Relaxed structures: Si/Si0.03125Ge0.96875 on Si0.375Ge0.625(001)

Each layer is strained to the substrate's lattice, and an alloy is one quasirandom cell.

A superlattice of the two layers (Ge46Si50), relaxed in r2SCAN:
96
Lattice="7.8743 0 0 0 7.8743 0 0 0 33.0808" pbc="T T T"
Si 0 0 0.682
Si 3.937 0 0.68
Si 0 3.937 0.68
Si 3.937 3.937 0.668
Si 1.969 0 2.004
Si 5.905 0 2.004
Si 1.971 3.937 2
Si 5.903 3.937 2
Si 1.969 1.969 3.334
Si 5.905 1.969 3.334
Si 1.969 5.905 3.334
Si 5.905 5.905 3.334
Si 0 1.969 4.664
Si 3.937 1.969 4.666
Si 0 5.905 4.664
Si 3.937 5.905 4.666
Si 0 0 5.996
Si 3.937 0 5.997
Si 0 3.937 5.997
Si 3.937 3.937 5.997
Si 1.969 0 7.328
Si 5.906 0 7.328
Si 1.969 3.937 7.328
Si 5.906 3.937 7.328
Si 1.969 1.969 8.659
Si 5.905 1.969 8.659
Si 1.969 5.905 8.659
Si 5.905 5.905 8.659
Si 0 1.969 9.99
Si 3.937 1.97 9.992
Si 0 5.905 9.99
Si 3.937 5.904 9.992
Si 0 0 11.319
Si 3.937 0 11.321
Si 0 3.937 11.322
Si 3.937 3.937 11.328
Si 1.968 0 12.65
Si 5.907 0 12.65
Si 1.965 3.937 12.658
Si 5.909 3.937 12.658
Si 1.964 1.964 13.986
Si 5.91 1.964 13.986
Si 1.964 5.91 13.986
Si 5.91 5.91 13.986
Si 0 1.945 15.322
Si 3.937 1.967 15.3
Si 0 5.93 15.322
Si 3.937 5.907 15.3
Si 0 0 16.675
Ge 3.937 0 16.673
Ge 0 3.937 16.674
Ge 3.937 3.937 16.672
Ge 1.941 0 18.082
Ge 5.934 0 18.082
Ge 1.969 3.937 18.107
Ge 5.906 3.937 18.107
Ge 1.965 1.963 19.527
Ge 5.91 1.963 19.527
Ge 1.965 5.911 19.527
Ge 5.91 5.911 19.527
Ge 0 1.968 20.96
Ge 3.937 1.965 20.955
Ge 0 5.906 20.96
Ge 3.937 5.91 20.955
Ge 0 0 22.388
Ge 3.937 0 22.388
Ge 0 3.937 22.388
Ge 3.937 3.937 22.389
Ge 1.968 0 23.816
Ge 5.906 0 23.816
Ge 1.964 3.937 23.822
Ge 5.91 3.937 23.822
Ge 1.964 1.965 25.25
Ge 5.911 1.965 25.25
Ge 1.964 5.91 25.25
Ge 5.911 5.91 25.25
Ge 0 1.941 26.694
Ge 3.937 1.968 26.672
Ge 0 5.933 26.694
Ge 3.937 5.906 26.672
Si 0 0 28.097
Ge 3.937 0 28.1
Ge 0 3.937 28.1
Ge 3.937 3.937 28.101
Ge 1.94 0 29.502
Ge 5.935 0 29.502
Ge 1.968 3.937 29.528
Ge 5.907 3.937 29.528
Ge 1.963 1.962 30.946
Ge 5.911 1.962 30.946
Ge 1.963 5.912 30.946
Ge 5.911 5.912 30.946
Ge 0 1.968 32.388
Ge 3.937 1.961 32.377
Ge 0 5.907 32.388
Ge 3.937 5.913 32.377
